Relaxed structures from a DFT study of these cases:
- HfCl4 adsorbed on a full inhibitor layer of acetylacetone (enol) (bound by Hacac → C5H7O2* + ½ H2; 3.4 per nm²) on bare TiN(100)
- the reaction HfCl4 → HfCl3* + Cl* at a full inhibitor layer of acetylacetone (enol) (bound by Hacac → C5H7O2* + ½ H2; 3.4 per nm²) on bare TiN(100)
- the reaction [C5H7O2]* + HfCl4 → Cl* + [C5H7O2]HfCl3* at a full inhibitor layer of acetylacetone (enol) (bound by Hacac → C5H7O2* + ½ H2; 3.4 per nm²) on bare TiN(100)
- HfCl4 adsorbed on a full inhibitor layer of acetylacetone (enol) (bound by Hacac → C5H7O2* + ½ H2; 3.4 per nm²), less one molecule per cell, on bare TiN(100)
- the reaction HfCl4 → HfCl3* + Cl* at a full inhibitor layer of acetylacetone (enol) (bound by Hacac → C5H7O2* + ½ H2; 3.4 per nm²), less one molecule per cell, on bare TiN(100)
- the reaction HfCl4 → HfCl4* (between the inhibitors) at a full inhibitor layer of acetylacetone (enol) (bound by Hacac → C5H7O2* + ½ H2; 3.4 per nm²), less one molecule per cell, on bare TiN(100)
- the reaction [C5H7O2]* + HfCl4 → Cl* + [C5H7O2]HfCl3* at a full inhibitor layer of acetylacetone (enol) (bound by Hacac → C5H7O2* + ½ H2; 3.4 per nm²), less one molecule per cell, on bare TiN(100)

They can include metastable forms and reference structures, such as a clean host or a free molecule. Learned potentials proposed many of the starting structures, and made any amorphous part.

A slab (C30Cl4H42HfN80O12Ti80), relaxed in r2SCAN+rVV10 with the first 80 atoms held:
249
Lattice="13.3585 0 0 0 13.3585 0 0 0 30" pbc="T T F"
N 0 0 6
N 6.679 0 6
Ti 4.676 0.668 6
Ti 11.355 0.668 6
N 2.672 1.336 6
N 9.351 1.336 6
Ti 0.668 2.004 6
Ti 7.347 2.004 6
N 5.343 2.672 6
N 12.023 2.672 6
Ti 3.34 3.34 6
Ti 10.019 3.34 6
N 1.336 4.008 6
N 8.015 4.008 6
Ti 6.011 4.676 6
Ti 12.691 4.676 6
N 4.008 5.343 6
N 10.687 5.343 6
Ti 2.004 6.011 6
Ti 8.683 6.011 6
N 0 6.679 6
N 6.679 6.679 6
Ti 4.676 7.347 6
Ti 11.355 7.347 6
N 2.672 8.015 6
N 9.351 8.015 6
Ti 0.668 8.683 6
Ti 7.347 8.683 6
N 5.343 9.351 6
N 12.023 9.351 6
Ti 3.34 10.019 6
Ti 10.019 10.019 6
N 1.336 10.687 6
N 8.015 10.687 6
Ti 6.011 11.355 6
Ti 12.691 11.355 6
N 4.008 12.023 6
N 10.687 12.023 6
Ti 2.004 12.691 6
Ti 8.683 12.691 6
Ti 0 0 8.112
Ti 6.679 0 8.112
N 4.676 0.668 8.112
N 11.355 0.668 8.112
Ti 2.672 1.336 8.112
Ti 9.351 1.336 8.112
N 0.668 2.004 8.112
N 7.347 2.004 8.112
Ti 5.343 2.672 8.112
Ti 12.023 2.672 8.112
N 3.34 3.34 8.112
N 10.019 3.34 8.112
Ti 1.336 4.008 8.112
Ti 8.015 4.008 8.112
N 6.011 4.676 8.112
N 12.691 4.676 8.112
Ti 4.008 5.343 8.112
Ti 10.687 5.343 8.112
N 2.004 6.011 8.112
N 8.683 6.011 8.112
Ti 0 6.679 8.112
Ti 6.679 6.679 8.112
N 4.676 7.347 8.112
N 11.355 7.347 8.112
Ti 2.672 8.015 8.112
Ti 9.351 8.015 8.112
N 0.668 8.683 8.112
N 7.347 8.683 8.112
Ti 5.343 9.351 8.112
Ti 12.023 9.351 8.112
N 3.34 10.019 8.112
N 10.019 10.019 8.112
Ti 1.336 10.687 8.112
Ti 8.015 10.687 8.112
N 6.011 11.355 8.112
N 12.691 11.355 8.112
Ti 4.008 12.023 8.112
Ti 10.687 12.023 8.112
N 2.004 12.691 8.112
N 8.683 12.691 8.112
N 6.678 0.002 10.243
N 13.357 0.002 10.242
Ti 4.641 0.657 10.22
Ti 11.319 0.658 10.22
Ti 0.699 2.003 10.228
Ti 7.38 2.003 10.23
N 5.343 2.672 10.239
N 12.022 2.672 10.239
Ti 3.309 3.337 10.23
Ti 9.988 3.337 10.231
Ti 6.046 4.686 10.217
Ti 12.725 4.686 10.217
N 4.009 5.341 10.241
N 10.688 5.341 10.242
Ti 1.982 6.022 10.224
Ti 8.661 6.022 10.225
Ti 4.672 7.352 10.232
Ti 11.35 7.352 10.232
Ti 0.695 8.667 10.223
Ti 7.375 8.668 10.224
N 5.344 9.351 10.243
N 12.023 9.351 10.242
Ti 3.313 10.036 10.224
Ti 9.992 10.035 10.224
Ti 6.018 11.35 10.234
Ti 12.696 11.349 10.232
Ti 2.026 12.682 10.227
Ti 8.705 12.683 10.229
N 2.672 1.333 10.265
N 9.352 1.333 10.269
N 1.335 4.01 10.259
N 8.015 4.01 10.26
N 6.672 6.685 10.259
N 13.351 6.685 10.259
N 2.679 8.016 10.26
N 9.358 8.015 10.261
N 1.33 10.686 10.261
N 8.009 10.687 10.263
N 4.015 12.017 10.261
N 10.694 12.017 10.26
Ti 5.34 2.673 12.207
Ti 12.02 2.673 12.207
Ti 4.006 5.353 12.218
Ti 10.686 5.352 12.219
Ti 5.344 9.35 12.222
Ti 12.024 9.349 12.222
Ti -0.001 13.349 12.218
Ti 6.68 13.35 12.22
N 4.7 0.674 12.324
N 11.38 0.674 12.324
N 0.652 1.997 12.343
N 7.332 1.997 12.348
N 5.985 4.671 12.312
N 12.665 4.671 12.311
N 2.019 6.008 12.301
N 8.698 6.008 12.302
N 4.672 7.346 12.328
N 11.351 7.346 12.329
N 0.656 8.686 12.293
N 7.335 8.686 12.296
N 3.353 10.012 12.296
N 10.032 10.011 12.297
N 6.015 11.354 12.328
N 12.694 11.353 12.325
N 1.989 12.693 12.303
N 8.669 12.695 12.308
Ti 2.669 1.331 12.417
Ti 9.354 1.331 12.429
N 3.357 3.35 12.359
N 10.037 3.351 12.359
Ti 1.343 4.004 12.393
Ti 8.023 4.003 12.395
Ti 0.007 6.673 12.401
Ti 6.685 6.672 12.401
Ti 2.677 8.02 12.423
Ti 9.356 8.02 12.426
Ti 1.335 10.681 12.426
Ti 8.014 10.681 12.429
Ti 4.004 12.027 12.408
Ti 10.683 12.026 12.406
O 2.81 1.223 14.397
O 9.517 1.246 14.419
O 1.102 4.171 14.37
O 7.782 4.17 14.373
O 6.597 6.75 14.394
O 13.281 6.755 14.393
O 2.625 8.043 14.368
O 9.302 8.043 14.374
O 1.347 10.645 14.371
O 8.027 10.647 14.377
O 4.05 11.99 14.378
O 10.731 11.989 14.37
H 5.745 2.147 15.007
H 12.41 2.157 15.002
C 0.195 3.945 15.233
C 6.878 3.941 15.238
H 0.757 1.876 15.309
H 7.452 1.879 15.312
C 3.427 1.3 15.507
C 10.112 1.285 15.544
H 3.551 3.431 15.51
C 6.141 6.312 15.494
C 12.824 6.317 15.492
C 6.606 2.506 15.585
C 13.274 2.511 15.579
H 10.189 3.415 15.644
C 2.321 8.11 15.599
C 8.996 8.109 15.604
C 1.467 10.478 15.623
C 8.143 10.478 15.629
C 4.304 12.31 15.576
C 10.993 12.291 15.571
C 6.144 4.956 15.867
C 12.822 4.961 15.863
H 4.897 7.988 15.937
H 11.575 7.988 15.939
H 12.208 10.571 15.929
H 3.249 6.212 15.953
H 9.942 6.222 15.96
H 5.514 10.593 15.968
H 0.449 12.32 16.031
H 7.129 12.322 16.03
C 4.121 0.241 16.106
C 10.807 0.212 16.12
C 3.342 2.623 16.216
C 1.846 9.27 16.229
C 8.519 9.268 16.235
C 10.001 2.573 16.315
H 1.572 6.293 16.447
H 8.256 6.277 16.427
C 2.505 6.861 16.414
C 9.182 6.856 16.417
C 5.627 7.352 16.442
C 12.312 7.358 16.441
C 11.45 11.162 16.446
C 4.755 11.194 16.472
C 1.204 11.678 16.487
C 7.879 11.68 16.494
H 6.337 2.376 16.635
H 13.006 2.383 16.628
H 2.323 2.793 16.572
H 3.902 10.532 16.649
H 10.599 10.496 16.617
H 2.115 12.276 16.566
H 8.793 12.273 16.578
H 8.983 2.698 16.69
H 5.572 4.685 16.747
H 12.249 4.69 16.742
H 6.465 8.001 16.712
H 13.149 8.012 16.702
H 4.491 0.411 17.111
H 11.169 0.36 17.13
H 4.036 2.684 17.054
H 10.686 2.606 17.161
H 5.194 6.924 17.344
H 11.889 6.931 17.347
H 1.779 9.236 17.311
H 8.451 9.233 17.316
H 2.788 7.087 17.442
H 11.832 11.503 17.407
H 5.131 11.551 17.429
H 9.447 7.078 17.451
H 0.9 11.399 17.495
H 7.565 11.401 17.499
Cl 1.351 0.884 18.836
Cl 2.018 4.596 19.108
Cl 4.857 2.112 19.718
Hf 2.582 2.51 19.922
Cl 2.041 2.44 22.161

A slab (C30Cl4H42HfN80O12Ti80), relaxed in r2SCAN+rVV10 with the first 80 atoms held:
249
Lattice="13.3585 0 0 0 13.3585 0 0 0 30" pbc="T T F"
N 0 0 6
N 6.679 0 6
Ti 4.676 0.668 6
Ti 11.355 0.668 6
N 2.672 1.336 6
N 9.351 1.336 6
Ti 0.668 2.004 6
Ti 7.347 2.004 6
N 5.343 2.672 6
N 12.023 2.672 6
Ti 3.34 3.34 6
Ti 10.019 3.34 6
N 1.336 4.008 6
N 8.015 4.008 6
Ti 6.011 4.676 6
Ti 12.691 4.676 6
N 4.008 5.343 6
N 10.687 5.343 6
Ti 2.004 6.011 6
Ti 8.683 6.011 6
N 0 6.679 6
N 6.679 6.679 6
Ti 4.676 7.347 6
Ti 11.355 7.347 6
N 2.672 8.015 6
N 9.351 8.015 6
Ti 0.668 8.683 6
Ti 7.347 8.683 6
N 5.343 9.351 6
N 12.023 9.351 6
Ti 3.34 10.019 6
Ti 10.019 10.019 6
N 1.336 10.687 6
N 8.015 10.687 6
Ti 6.011 11.355 6
Ti 12.691 11.355 6
N 4.008 12.023 6
N 10.687 12.023 6
Ti 2.004 12.691 6
Ti 8.683 12.691 6
Ti 0 0 8.112
Ti 6.679 0 8.112
N 4.676 0.668 8.112
N 11.355 0.668 8.112
Ti 2.672 1.336 8.112
Ti 9.351 1.336 8.112
N 0.668 2.004 8.112
N 7.347 2.004 8.112
Ti 5.343 2.672 8.112
Ti 12.023 2.672 8.112
N 3.34 3.34 8.112
N 10.019 3.34 8.112
Ti 1.336 4.008 8.112
Ti 8.015 4.008 8.112
N 6.011 4.676 8.112
N 12.691 4.676 8.112
Ti 4.008 5.343 8.112
Ti 10.687 5.343 8.112
N 2.004 6.011 8.112
N 8.683 6.011 8.112
Ti 0 6.679 8.112
Ti 6.679 6.679 8.112
N 4.676 7.347 8.112
N 11.355 7.347 8.112
Ti 2.672 8.015 8.112
Ti 9.351 8.015 8.112
N 0.668 8.683 8.112
N 7.347 8.683 8.112
Ti 5.343 9.351 8.112
Ti 12.023 9.351 8.112
N 3.34 10.019 8.112
N 10.019 10.019 8.112
Ti 1.336 10.687 8.112
Ti 8.015 10.687 8.112
N 6.011 11.355 8.112
N 12.691 11.355 8.112
Ti 4.008 12.023 8.112
Ti 10.687 12.023 8.112
N 2.004 12.691 8.112
N 8.683 12.691 8.112
N -0.001 0.003 10.24
N 6.678 0.003 10.241
Ti 4.64 0.658 10.215
Ti 11.319 0.657 10.216
Ti 0.7 2.009 10.231
Ti 7.379 2.009 10.232
N 5.344 2.672 10.237
N 12.023 2.672 10.237
Ti 3.306 3.338 10.23
Ti 9.984 3.338 10.23
Ti 6.048 4.686 10.221
Ti 12.727 4.686 10.221
N 4.009 5.341 10.241
N 10.688 5.341 10.241
Ti 1.981 6.019 10.228
Ti 8.66 6.019 10.229
Ti 4.67 7.352 10.231
Ti 11.349 7.353 10.231
Ti 0.695 8.667 10.224
Ti 7.374 8.666 10.225
N 5.343 9.351 10.241
N 12.022 9.351 10.241
Ti 3.31 10.033 10.222
Ti 9.99 10.034 10.223
Ti 6.017 11.35 10.231
Ti 12.695 11.35 10.231
Ti 2.024 12.68 10.224
Ti 8.705 12.68 10.226
N 2.672 1.333 10.262
N 9.351 1.333 10.262
N 1.335 4.011 10.269
N 8.014 4.011 10.27
N 6.672 6.685 10.26
N 13.351 6.685 10.26
N 2.677 8.014 10.262
N 9.356 8.015 10.262
N 1.329 10.686 10.262
N 8.009 10.687 10.263
N 4.015 12.016 10.255
N 10.694 12.017 10.258
Ti 5.348 2.67 12.207
Ti 12.027 2.67 12.206
Ti 4.008 5.351 12.217
Ti 10.687 5.351 12.217
Ti 5.342 9.353 12.219
Ti 12.021 9.353 12.22
Ti 0.002 13.351 12.219
Ti 6.68 13.351 12.22
N 4.701 0.672 12.306
N 11.381 0.673 12.307
N 3.355 3.346 12.347
N 10.034 3.347 12.345
N 5.986 4.669 12.326
N 12.665 4.67 12.325
N 2.017 6.008 12.306
N 8.696 6.007 12.309
N 4.672 7.348 12.325
N 11.352 7.348 12.325
N 0.654 8.692 12.298
N 7.334 8.692 12.299
N 3.351 10.013 12.29
N 10.032 10.015 12.294
N 6.015 11.356 12.329
N 12.695 11.357 12.328
N 1.988 12.694 12.302
N 8.668 12.694 12.305
Ti 2.666 1.34 12.394
Ti 9.344 1.341 12.393
N 0.651 1.992 12.363
N 7.33 1.992 12.363
Ti 1.333 4.013 12.428
Ti 8.011 4.013 12.43
Ti 0.003 6.679 12.406
Ti 6.682 6.678 12.409
Ti 2.672 8.02 12.426
Ti 9.351 8.02 12.427
Ti 1.328 10.682 12.427
Ti 8.01 10.683 12.428
Ti 3.995 12.028 12.386
Ti 10.68 12.03 12.396
O 2.932 1.162 14.383
O 9.609 1.17 14.378
O 1.19 4.113 14.416
O 7.867 4.1 14.424
O 6.639 6.709 14.369
O 13.318 6.72 14.368
O 2.669 8.047 14.374
O 9.349 8.05 14.375
O 1.397 10.661 14.379
O 8.086 10.662 14.38
O 4.072 11.935 14.369
O 10.779 11.941 14.388
H 11.716 3.176 14.903
H 5.067 3.153 14.96
C 3.884 1.384 15.196
C 10.552 1.403 15.198
H 3.357 3.46 15.252
H 10.018 3.478 15.25
C 4.612 12.369 15.431
C 4.19 2.817 15.529
C 10.862 2.84 15.507
C 11.28 12.39 15.464
C 0.628 4.087 15.557
C 7.313 4.082 15.57
C 6.415 6.427 15.583
C 13.093 6.434 15.58
C 2.59 8.233 15.627
C 9.271 8.235 15.628
C 1.747 10.607 15.599
C 8.43 10.609 15.601
H 0.582 1.957 15.688
H 7.352 1.951 15.712
C 4.651 0.368 15.79
C 11.305 0.393 15.814
H 5.883 10.7 15.776
H 5.206 8.153 15.937
H 11.888 8.16 15.947
H 12.554 10.735 15.886
H 0.862 12.526 15.948
H 7.537 12.524 15.945
H 3.624 6.403 16.038
H 10.309 6.407 16.036
C 6.625 5.159 16.147
C 13.3 5.162 16.139
C 2.239 9.451 16.227
C 8.921 9.453 16.23
C 0.778 2.813 16.34
C 5.173 11.316 16.333
C 7.473 2.815 16.369
C 5.976 7.572 16.449
C 11.819 11.356 16.403
C 1.589 11.861 16.414
C 8.265 11.863 16.414
H 11.165 2.983 16.545
C 2.868 7.04 16.498
C 9.548 7.039 16.496
C 12.657 7.573 16.453
H 2.535 12.407 16.451
H 9.208 12.413 16.457
H 5.289 0.646 16.62
H 4.454 2.946 16.581
H 1.96 6.437 16.585
H 8.642 6.433 16.573
H 0.153 8.24 16.598
H 6.829 8.242 16.588
H 4.353 10.656 16.625
H 11.916 0.674 16.663
H 1.81 2.711 16.68
H 10.994 10.692 16.675
H 8.487 2.758 16.774
H 0.126 2.781 17.212
H 6.772 2.76 17.202
H 6.298 5.026 17.172
H 12.971 5.025 17.162
H 5.65 11.723 17.221
H 2.339 9.501 17.306
H 9.016 9.5 17.309
H 12.255 11.785 17.303
H 12.297 7.243 17.426
H 5.616 7.251 17.425
H 1.3 11.642 17.442
H 7.967 11.643 17.44
H 3.18 7.329 17.501
H 9.854 7.323 17.502
Cl 2.601 1.128 18.981
Cl 6.281 0.292 19.367
Cl 3.662 10.907 19.671
Hf 4.132 13.137 20.059
Cl 3.984 0.171 22.324

A slab (C30H42N80O12Ti80), relaxed in r2SCAN+rVV10 with the first 80 atoms held:
244
Lattice="13.3585 0 0 0 13.3585 0 0 0 25" pbc="T T F"
N 0 0 6
N 6.679 0 6
Ti 4.676 0.668 6
Ti 11.355 0.668 6
N 2.672 1.336 6
N 9.351 1.336 6
Ti 0.668 2.004 6
Ti 7.347 2.004 6
N 5.343 2.672 6
N 12.023 2.672 6
Ti 3.34 3.34 6
Ti 10.019 3.34 6
N 1.336 4.008 6
N 8.015 4.008 6
Ti 6.011 4.676 6
Ti 12.691 4.676 6
N 4.008 5.343 6
N 10.687 5.343 6
Ti 2.004 6.011 6
Ti 8.683 6.011 6
N 0 6.679 6
N 6.679 6.679 6
Ti 4.676 7.347 6
Ti 11.355 7.347 6
N 2.672 8.015 6
N 9.351 8.015 6
Ti 0.668 8.683 6
Ti 7.347 8.683 6
N 5.343 9.351 6
N 12.023 9.351 6
Ti 3.34 10.019 6
Ti 10.019 10.019 6
N 1.336 10.687 6
N 8.015 10.687 6
Ti 6.011 11.355 6
Ti 12.691 11.355 6
N 4.008 12.023 6
N 10.687 12.023 6
Ti 2.004 12.691 6
Ti 8.683 12.691 6
Ti 0 0 8.112
Ti 6.679 0 8.112
N 4.676 0.668 8.112
N 11.355 0.668 8.112
Ti 2.672 1.336 8.112
Ti 9.351 1.336 8.112
N 0.668 2.004 8.112
N 7.347 2.004 8.112
Ti 5.343 2.672 8.112
Ti 12.023 2.672 8.112
N 3.34 3.34 8.112
N 10.019 3.34 8.112
Ti 1.336 4.008 8.112
Ti 8.015 4.008 8.112
N 6.011 4.676 8.112
N 12.691 4.676 8.112
Ti 4.008 5.343 8.112
Ti 10.687 5.343 8.112
N 2.004 6.011 8.112
N 8.683 6.011 8.112
Ti 0 6.679 8.112
Ti 6.679 6.679 8.112
N 4.676 7.347 8.112
N 11.355 7.347 8.112
Ti 2.672 8.015 8.112
Ti 9.351 8.015 8.112
N 0.668 8.683 8.112
N 7.347 8.683 8.112
Ti 5.343 9.351 8.112
Ti 12.023 9.351 8.112
N 3.34 10.019 8.112
N 10.019 10.019 8.112
Ti 1.336 10.687 8.112
Ti 8.015 10.687 8.112
N 6.011 11.355 8.112
N 12.691 11.355 8.112
Ti 4.008 12.023 8.112
Ti 10.687 12.023 8.112
N 2.004 12.691 8.112
N 8.683 12.691 8.112
N -0.001 0.002 10.241
N 6.678 0.002 10.241
Ti 4.64 0.658 10.221
Ti 11.319 0.658 10.221
Ti 0.701 2.004 10.229
Ti 7.38 2.004 10.229
N 5.343 2.672 10.236
N 12.023 2.671 10.236
Ti 3.309 3.335 10.231
Ti 9.988 3.335 10.232
Ti 6.046 4.686 10.216
Ti 12.725 4.686 10.216
N 4.009 5.341 10.24
N 10.688 5.341 10.241
Ti 1.982 6.022 10.225
Ti 8.661 6.022 10.225
Ti 4.672 7.352 10.231
Ti 11.351 7.352 10.232
Ti 0.696 8.668 10.223
Ti 7.375 8.668 10.223
N 5.344 9.351 10.241
N 12.024 9.351 10.241
Ti 3.314 10.036 10.224
Ti 9.993 10.036 10.224
Ti 6.017 11.349 10.232
Ti 12.697 11.349 10.232
Ti 2.027 12.683 10.229
Ti 8.706 12.683 10.228
N 2.672 1.333 10.269
N 9.352 1.333 10.269
N 1.336 4.011 10.26
N 8.015 4.011 10.26
N 6.672 6.686 10.258
N 13.351 6.685 10.258
N 2.679 8.015 10.261
N 9.358 8.015 10.261
N 1.331 10.687 10.263
N 8.01 10.687 10.262
N 4.015 12.017 10.26
N 10.694 12.017 10.26
Ti 5.339 2.674 12.206
Ti 12.018 2.673 12.207
Ti 4.005 5.352 12.219
Ti 10.685 5.352 12.22
Ti 5.345 9.35 12.221
Ti 12.024 9.35 12.221
Ti 0.001 13.35 12.217
Ti 6.68 13.35 12.217
N 4.701 0.674 12.325
N 11.38 0.674 12.325
N 0.653 1.998 12.342
N 7.332 1.998 12.343
N 5.985 4.671 12.306
N 12.664 4.671 12.306
N 2.019 6.008 12.304
N 8.698 6.008 12.303
N 4.672 7.345 12.326
N 11.351 7.345 12.327
N 0.656 8.687 12.293
N 7.335 8.687 12.293
N 3.354 10.011 12.298
N 10.033 10.011 12.297
N 6.015 11.354 12.325
N 12.695 11.354 12.325
N 1.991 12.695 12.307
N 8.67 12.695 12.307
Ti 2.675 1.331 12.428
Ti 9.354 1.331 12.428
N 3.357 3.352 12.362
N 10.036 3.352 12.362
Ti 1.343 4.002 12.39
Ti 8.022 4.002 12.39
Ti 0.008 6.672 12.396
Ti 6.687 6.672 12.396
Ti 2.679 8.019 12.423
Ti 9.358 8.019 12.423
Ti 1.337 10.681 12.428
Ti 8.016 10.681 12.427
Ti 4.005 12.025 12.407
Ti 10.684 12.025 12.407
O 2.811 1.247 14.419
O 9.489 1.246 14.419
O 1.074 4.178 14.374
O 7.753 4.18 14.376
O 6.586 6.77 14.392
O 13.264 6.768 14.392
O 2.617 8.04 14.372
O 9.295 8.041 14.372
O 1.342 10.645 14.378
O 8.021 10.647 14.377
O 4.049 11.997 14.369
O 10.728 11.997 14.369
H 5.617 2.19 14.878
H 12.297 2.188 14.869
H 0.633 1.86 15.213
H 7.314 1.864 15.217
C 0.126 3.943 15.188
C 6.805 3.947 15.19
C 6.478 2.509 15.482
C 13.156 2.505 15.477
C 6.096 6.321 15.472
C 12.775 6.317 15.472
C 3.358 1.265 15.568
C 10.037 1.264 15.568
C 2.284 8.089 15.597
C 8.962 8.092 15.596
C 1.427 10.457 15.631
C 8.106 10.46 15.629
C 4.265 12.281 15.583
C 10.945 12.28 15.583
H 3.375 3.395 15.708
H 10.028 3.394 15.71
C 6.065 4.959 15.819
C 12.745 4.955 15.818
H 3.233 6.205 15.948
H 9.9 6.202 15.945
H 4.853 7.997 15.916
H 11.533 7.992 15.918
H 5.475 10.557 15.942
H 12.155 10.555 15.942
H 0.39 12.287 16.039
H 7.066 12.289 16.037
C 4.043 0.189 16.149
C 10.723 0.189 16.149
C 1.791 9.241 16.23
C 8.469 9.244 16.229
C 3.197 2.537 16.36
C 9.873 2.533 16.363
H 1.538 6.241 16.377
H 8.21 6.252 16.39
C 2.459 6.827 16.397
C 9.135 6.831 16.398
C 12.255 7.349 16.426
C 5.577 7.356 16.424
H 6.177 2.358 16.519
H 12.851 2.352 16.512
C 4.708 11.141 16.453
C 11.387 11.14 16.453
C 1.142 11.648 16.504
C 7.82 11.652 16.502
H 3.856 10.472 16.603
H 10.535 10.471 16.602
H 2.049 12.249 16.604
H 8.726 12.256 16.598
H 2.168 2.626 16.715
H 8.848 2.608 16.736
H 5.454 4.677 16.668
H 12.133 4.671 16.666
H 6.415 8 16.703
H 13.093 7.992 16.709
H 4.362 0.321 17.176
H 11.042 0.32 17.176
H 3.862 2.571 17.222
H 10.551 2.576 17.215
H 5.134 6.925 17.318
H 11.811 6.915 17.318
H 1.701 9.194 17.309
H 8.379 9.198 17.308
H 2.7 7.037 17.439
H 9.388 7.043 17.438
H 5.072 11.471 17.424
H 11.751 11.469 17.424
H 0.819 11.355 17.503
H 7.5 11.36 17.501
